Relaxed structures from a DFT study of interstitial H in amorphous In2O3

They can include metastable forms and reference structures, such as a clean host or a free molecule. Learned potentials proposed many of the starting structures, and made any amorphous part.

A periodic cell (1 H, 72 In and 108 O atoms, charge -1), relaxed in r2SCAN:
181
Lattice="13.4333 0 0 0 13.4333 0 0 0 13.4333" pbc="T T T"
In 13.089 8.06 0.019
In 2.063 10.763 0.082
O 11.974 0.329 0.228
O 6.83 3.095 0.227
In 9.885 6.761 0.205
In 7.562 1.174 0.347
O 1.06 4.017 0.414
O 5.581 7.376 0.396
In 9.866 10.166 0.552
O 3.947 4.704 0.691
In 12.536 4.814 0.855
O 11.183 8.402 1.044
In 12.64 11.748 0.966
O 3.121 12.322 1.025
O 0.482 9.686 1.075
O 5.983 13.43 1.288
In 2.725 2.93 1.383
In 7.954 4.423 1.364
O 3.377 9.581 1.353
O 6.014 10.142 1.406
O 1.108 1.423 1.473
In 7.235 8.358 1.53
In 10.552 1.188 1.655
O 12.045 2.886 1.717
O 8.408 6.553 1.793
In 7.417 11.811 1.766
O 0.066 6.576 1.932
O 10.897 5.476 2.001
O 8.637 0.284 2.147
In 4.861 6.231 2.081
In 1.882 8.304 2.071
O 8.533 9.954 2.198
O 10.959 11.32 2.297
O 9.199 3.033 2.403
O 6.331 4.894 2.632
In 2.092 13.286 2.623
O 3.569 1.518 2.728
O 0.372 12.132 2.654
O 2.953 6.635 2.763
In 11.535 7.306 2.796
In 4.481 10.666 2.829
In 13.413 2.169 3.229
O 1.791 3.591 3.179
In 5.292 0.461 3.336
O 6.505 2.143 3.317
O 11.732 0.786 3.366
In 1.195 5.58 3.434
O 6.36 7.631 3.456
O 6.231 11.907 3.541
In 10.735 3.925 3.574
O 3.568 12.325 3.84
In 9.813 10.228 3.886
In 8.387 1.567 3.961
O 9.94 8.041 3.972
O 1.174 8.837 3.967
In 8.189 6.704 4.054
In 12.285 12.367 4.075
O 12.728 3.891 4.312
O 4.257 9.351 4.361
O 1.265 0.974 4.48
In 6.086 3.889 4.462
In 3.004 2.427 4.597
O 12.431 6.99 4.596
O 9.591 5.236 4.802
O 11.739 10.554 4.856
O 10.045 2.397 4.957
O 4.14 4.178 5.027
In 12.881 8.928 5.243
O 4.604 1.117 5.349
In 7.278 11.536 5.333
O 7.919 0.101 5.374
O 1.45 5.702 5.406
H 5.188 9.849 5.411
O 6.874 5.607 5.502
In 2.611 8.905 5.461
In 5.961 7.67 5.782
O 7.293 2.806 5.856
In 10.752 6.663 5.899
In 3.652 12.501 5.96
O 8.168 7.842 6.1
O 5.984 9.811 6.06
O 12.412 13.157 6.151
In 0.209 4.197 6.269
O 1.98 2.925 6.4
In 10.969 1.482 6.516
In 3.199 5.349 6.477
O 3.8 7.4 6.494
O 2.528 10.773 6.516
In 0.725 0.868 6.639
In 6.48 0.987 6.67
In 8.471 4.256 6.655
O 5.612 12.393 6.672
O 11.227 8.5 6.783
O 0.82 8.636 6.763
In 9.266 9.538 6.799
O 12.278 5.581 7.002
O 12.765 2.437 7.17
O 2.617 0.297 7.259
O 7.902 11.105 7.327
O 9.599 5.829 7.526
In 3.351 2.181 7.827
O 9.952 3.035 7.813
O 1.535 5.417 7.91
In 0.318 7.04 8.008
O 5.981 7.467 7.97
O 10.433 0.225 8.108
O 10.472 10.87 8.122
O 5.379 2.023 8.177
In 6.011 10.906 8.198
O 3.891 4.441 8.325
In 7.92 6.917 8.27
In 1.523 10.162 8.26
In 12.072 12.239 8.303
O 7.68 0.621 8.537
In 11.117 4.696 8.521
O 7.425 4.746 8.645
In 4.115 7.909 8.699
O 9.081 8.567 8.732
O 0.189 0.256 8.753
In 11.214 8.866 8.948
O 12.941 10.292 8.933
In 8.943 12.123 8.853
O 4.373 9.959 8.972
O 1.99 8.217 9.073
In 5.627 3.982 9.295
In 9.394 1.63 9.389
O 1.996 2.528 9.399
O 12.203 7.007 9.376
O 12.966 4.142 9.55
In 13.079 2.09 9.632
In 2.098 4.66 9.719
O 5.566 12.388 9.709
O 1.974 11.416 9.803
In 6.174 0.921 9.992
O 7.757 10.73 10.041
O 10.4 4.904 10.497
O 7.808 6.947 10.534
O 12.156 12.427 10.543
O 11.173 1.734 10.642
In 3.905 11.372 10.566
O 4.991 2.483 10.713
O 3.949 7.066 10.659
O 9.056 13.133 10.716
O 8.407 2.841 10.784
In 8.246 4.928 10.793
In 0.92 12.875 10.794
In 8.504 8.943 10.911
O 10.633 9.288 10.922
In 12.442 5.597 11.015
O 1.132 5.999 11.095
In 2.046 8.068 11.207
In 12.382 10.468 11.24
In 2.851 1.96 11.272
O 6.084 4.952 11.288
O 3.117 13.307 11.408
O 0.698 1.467 11.504
O 3.091 4.107 11.515
In 5.852 7.02 11.577
O 0.119 8.832 11.599
In 7.158 11.9 11.634
O 6.313 9.011 11.654
In 10.742 13.28 11.93
In 10.209 3.173 12.001
O 3.126 9.779 11.951
O 6.48 0.455 12.066
O 5.164 11.488 12.357
O 12.169 3.68 12.505
In 5.115 3.585 12.616
O 0.509 11.754 12.582
O 9.056 4.909 12.937
In 2.276 5.44 12.922
O 11.924 6.388 12.866
O 11.23 11.24 12.883
O 8.746 8.489 13.105
O 9.595 1.48 13.171
O 3.785 1.958 13.23
In 4.919 9.507 13.15
In 4.491 13.34 13.19
In 13.263 2.012 13.343
O 8.363 11.674 13.331
O 1.846 7.418 13.361

A periodic cell (1 H, 72 In and 108 O atoms, charge -1), relaxed in HSE06:
181
Lattice="13.4333 0 0 0 13.4333 0 0 0 13.4333" pbc="T T T"
In 13.11 8.041 0.029
In 2.056 10.755 0.088
O 11.957 0.34 0.21
O 6.823 3.096 0.234
In 9.896 6.761 0.232
In 7.56 1.178 0.331
O 1.051 4.002 0.398
O 5.593 7.374 0.429
O 3.92 4.673 0.642
In 9.875 10.162 0.576
In 12.53 4.804 0.853
In 12.621 11.779 0.958
O 3.085 12.345 0.988
O 11.212 8.373 1.061
O 0.516 9.649 1.083
O 5.981 0.006 1.278
In 2.708 2.9 1.356
In 7.943 4.434 1.364
O 3.383 9.601 1.372
O 6.013 10.136 1.432
O 1.092 1.42 1.459
In 10.54 1.212 1.643
In 7.226 8.353 1.602
O 12.039 2.881 1.709
O 8.403 6.549 1.804
In 7.412 11.816 1.776
O 10.908 5.472 2.009
In 4.817 6.157 1.984
O 0.077 6.539 1.954
O 8.63 0.314 2.141
In 1.9 8.318 2.084
O 8.528 9.961 2.204
O 10.957 11.295 2.281
O 9.183 3.068 2.417
O 6.293 4.9 2.616
O 0.361 12.137 2.634
In 2.084 13.282 2.604
O 3.557 1.51 2.714
O 2.973 6.641 2.732
In 11.551 7.285 2.814
In 4.498 10.657 2.857
O 1.8 3.582 3.15
In 13.396 2.156 3.213
In 5.287 0.474 3.325
O 11.738 0.757 3.314
O 6.495 2.152 3.348
In 1.256 5.567 3.403
O 6.453 7.68 3.546
O 6.234 11.929 3.545
In 10.722 3.926 3.59
O 3.554 12.315 3.819
In 9.82 10.219 3.888
In 8.376 1.568 3.955
O 9.953 8.056 3.955
O 1.199 8.81 3.99
In 8.241 6.723 4.088
In 12.288 12.367 4.066
O 12.707 3.848 4.309
O 4.26 9.36 4.383
O 1.252 0.98 4.457
In 6.086 3.91 4.465
In 2.992 2.426 4.581
O 12.41 7.013 4.628
O 9.626 5.253 4.828
O 11.764 10.547 4.821
O 10.05 2.353 4.93
O 4.14 4.164 5.037
O 4.579 1.115 5.324
In 12.89 8.932 5.25
In 7.315 11.547 5.329
O 7.889 0.119 5.374
O 1.454 5.66 5.375
H 5.205 9.849 5.408
O 6.906 5.602 5.497
In 2.622 8.911 5.483
In 5.997 7.681 5.779
O 7.274 2.827 5.878
In 10.766 6.666 5.949
In 3.627 12.513 5.929
O 8.191 7.847 6.138
O 5.996 9.824 6.055
O 12.399 13.166 6.135
In 0.189 4.197 6.237
O 1.965 2.924 6.382
In 10.952 1.488 6.522
In 3.194 5.346 6.469
O 3.801 7.391 6.494
O 2.544 10.768 6.538
In 0.693 0.879 6.619
O 5.582 12.412 6.638
In 6.461 1 6.662
In 8.431 4.279 6.686
O 11.209 8.521 6.788
O 0.816 8.636 6.772
In 9.248 9.555 6.83
O 12.278 5.565 7.029
O 12.748 2.443 7.141
O 2.581 0.303 7.211
O 7.869 11.116 7.365
O 9.589 5.82 7.552
In 3.324 2.172 7.801
O 9.928 3.03 7.811
O 1.543 5.428 7.898
O 5.985 7.455 7.949
In 0.34 7.045 8.022
O 10.418 0.232 8.104
In 5.944 10.936 8.127
O 10.456 10.892 8.131
O 5.337 1.997 8.172
O 3.884 4.427 8.315
In 7.924 6.939 8.286
In 1.517 10.168 8.269
In 12.053 12.258 8.318
In 11.106 4.656 8.519
O 7.659 0.632 8.552
O 7.396 4.756 8.661
In 4.127 7.91 8.691
O 0.167 0.267 8.75
O 9.09 8.573 8.753
In 11.226 8.889 8.936
O 12.941 10.324 8.913
In 8.923 12.116 8.884
O 4.393 9.946 8.983
O 2.005 8.235 9.08
In 5.611 3.971 9.29
In 9.383 1.621 9.397
O 2 2.513 9.391
O 12.241 7.053 9.377
O 12.952 4.127 9.558
In 13.077 2.082 9.651
In 2.082 4.636 9.691
O 5.559 12.355 9.695
O 1.988 11.42 9.808
In 6.136 0.882 9.977
O 7.831 10.737 10.139
O 10.41 4.928 10.488
O 7.806 6.956 10.539
O 11.176 1.739 10.637
O 3.97 7.094 10.65
In 3.912 11.352 10.575
O 12.174 12.416 10.556
O 5.013 2.478 10.706
O 9.085 13.167 10.708
O 8.448 2.877 10.781
In 8.248 4.944 10.798
In 0.925 12.86 10.802
In 8.545 8.936 10.939
O 10.669 9.281 10.906
In 12.436 5.627 10.989
O 1.133 5.991 11.058
In 2.058 8.066 11.21
In 2.854 1.951 11.256
O 6.078 4.961 11.295
In 12.382 10.461 11.259
O 3.136 13.311 11.39
O 0.705 1.451 11.504
O 3.077 4.09 11.48
In 5.856 7.028 11.579
O 0.147 8.852 11.63
O 6.323 8.997 11.711
In 7.16 11.887 11.678
In 10.757 13.292 11.915
In 10.213 3.185 11.996
O 3.133 9.775 11.974
O 6.488 0.441 12.05
O 5.163 11.487 12.362
O 12.159 3.666 12.514
In 5.122 3.569 12.598
O 0.507 11.749 12.595
O 9.058 4.927 12.941
In 2.244 5.407 12.877
O 11.947 6.376 12.863
O 11.224 11.237 12.887
O 8.799 8.492 13.106
O 9.586 1.503 13.175
O 3.787 1.954 13.208
In 4.927 9.513 13.174
In 4.484 13.335 13.187
In 13.253 2.01 13.332
O 1.853 7.378 13.345
O 8.359 11.679 13.363

A periodic cell (72 In and 108 O atoms), relaxed in r2SCAN:
180
Lattice="13.4333 0 0 0 13.4333 0 0 0 13.4333" pbc="T T T"
In 2.108 10.754 0.106
O 11.996 0.333 0.192
In 9.87 6.612 0.236
In 13.118 8.052 0.171
In 7.559 1.15 0.297
O 6.794 3.054 0.264
O 1.059 3.954 0.416
O 5.576 7.358 0.376
O 3.928 4.642 0.675
In 12.54 4.758 0.84
In 12.723 11.833 0.954
O 3.053 12.398 0.951
O 0.564 9.686 1.151
O 11.215 8.515 1.273
O 6.018 13.363 1.25
In 2.729 2.848 1.385
In 7.912 4.373 1.412
O 3.463 9.632 1.398
O 6.12 10.061 1.412
O 1.104 1.369 1.495
In 7.315 8.296 1.526
In 10.584 1.024 1.684
O 12.049 2.832 1.717
In 7.512 11.757 1.651
O 8.427 6.493 1.838
O 10.844 5.357 1.925
O 0.014 6.463 1.94
O 8.744 9.98 1.899
In 4.775 6.164 1.968
O 8.625 0.232 2.103
In 1.997 8.373 2.186
O 11.092 11.799 2.338
O 9.175 2.975 2.428
O 6.276 4.951 2.638
O 3.583 1.439 2.734
O 2.89 6.558 2.679
O 0.394 12.141 2.714
In 2.153 13.209 2.676
In 11.532 7.055 2.858
In 10.493 9.912 2.992
In 4.661 10.458 2.988
In 0.029 2.149 3.238
O 1.848 3.538 3.189
In 5.335 0.41 3.276
O 6.478 2.156 3.281
In 1.184 5.509 3.436
O 11.695 0.912 3.522
In 10.764 3.809 3.55
O 6.55 7.803 3.505
O 6.336 11.818 3.464
In 8.351 1.56 3.943
O 10.009 8.066 3.94
O 3.668 12.167 3.867
O 1.174 8.908 4.023
In 8.236 6.735 4.146
In 12.28 12.419 4.109
O 4.172 8.859 4.176
O 12.768 3.911 4.286
O 1.301 0.931 4.503
In 6.107 3.918 4.465
In 3.053 2.378 4.615
O 12.51 6.99 4.635
O 9.765 5.289 4.716
O 11.629 10.484 4.693
O 9.936 2.481 5.066
O 4.175 4.131 5.093
O 7.853 0.078 5.319
O 4.631 1.018 5.297
In 12.873 8.953 5.268
O 1.477 5.676 5.401
In 6.92 11.659 5.432
O 7.084 5.511 5.505
In 2.62 8.933 5.522
In 5.819 8.127 5.593
O 7.275 2.768 5.832
In 10.871 6.614 5.939
O 8.088 7.99 6.018
In 3.69 12.463 6.018
O 5.677 10.109 6.109
O 12.422 13.092 6.181
In 0.237 4.19 6.293
O 1.991 2.906 6.395
In 10.988 1.476 6.504
In 8.587 4.169 6.524
In 3.215 5.361 6.485
O 2.469 10.795 6.521
In 0.739 0.831 6.645
O 3.767 7.412 6.581
In 6.46 1.045 6.673
O 11.262 8.49 6.808
O 0.792 8.653 6.807
In 9.352 9.461 6.831
O 5.592 12.526 6.922
O 12.782 2.409 7.132
O 12.311 5.559 7.074
O 8.043 11.062 7.066
O 2.634 0.295 7.282
O 9.581 5.813 7.455
O 9.975 3.022 7.84
In 3.312 2.199 7.862
O 1.526 5.413 7.923
O 6.034 7.882 7.898
O 10.417 0.203 8.072
In 7.802 6.858 8.064
In 0.316 7.045 8.067
O 5.343 2.046 8.176
In 6.021 10.729 8.185
O 10.478 10.828 8.178
O 3.897 4.482 8.347
In 1.525 10.14 8.302
In 12.06 12.234 8.367
O 7.661 0.626 8.515
O 7.4 4.744 8.589
In 11.066 4.714 8.561
In 4.109 7.917 8.704
O 9.128 8.418 8.704
In 8.896 12.135 8.707
O 0.174 0.265 8.772
O 4.246 9.98 8.971
O 12.918 10.258 9.032
O 1.942 8.197 9.129
In 11.198 8.877 9.062
In 5.633 3.966 9.291
In 9.374 1.608 9.383
O 1.959 2.576 9.414
O 12.18 7.041 9.433
In 13.069 2.115 9.641
O 12.895 4.154 9.568
In 2.146 4.715 9.74
O 7.654 10.667 9.78
O 5.588 12.324 9.753
In 6.104 0.894 9.947
O 1.909 11.383 9.862
O 7.651 6.901 10.388
O 10.36 4.953 10.533
O 11.143 1.72 10.639
O 3.923 7.03 10.632
In 3.865 11.353 10.57
O 12.156 12.429 10.573
O 9.04 13.045 10.636
O 4.96 2.47 10.697
In 8.218 4.93 10.744
In 8.344 8.855 10.701
O 8.396 2.838 10.767
In 0.925 12.904 10.811
In 12.414 5.605 11.06
O 1.102 5.988 11.131
O 10.435 9.412 11.064
In 2.831 1.976 11.272
O 6.074 4.921 11.299
In 2.001 8.054 11.255
In 12.445 10.486 11.291
In 7.072 11.872 11.446
O 3.116 13.321 11.354
O 0.686 1.481 11.511
O 3.088 4.115 11.533
In 5.808 6.992 11.571
O 6.302 9.005 11.605
O 0.039 8.778 11.693
In 10.704 13.281 11.9
O 6.465 0.441 12.024
In 10.171 3.154 12.013
O 3.127 9.732 11.981
O 5.136 11.46 12.355
O 12.143 3.688 12.487
In 5.114 3.55 12.603
O 0.529 11.72 12.579
O 8.994 4.821 12.944
O 11.892 6.436 12.927
O 11.271 11.242 12.939
In 2.247 5.417 12.954
O 8.666 8.218 13.009
O 8.292 11.563 13.103
O 9.602 1.413 13.166
O 3.786 1.933 13.217
In 4.953 9.502 13.17
In 4.495 13.326 13.166
In 9.722 9.99 13.309
In 13.271 2.01 13.358
O 1.854 7.402 13.405
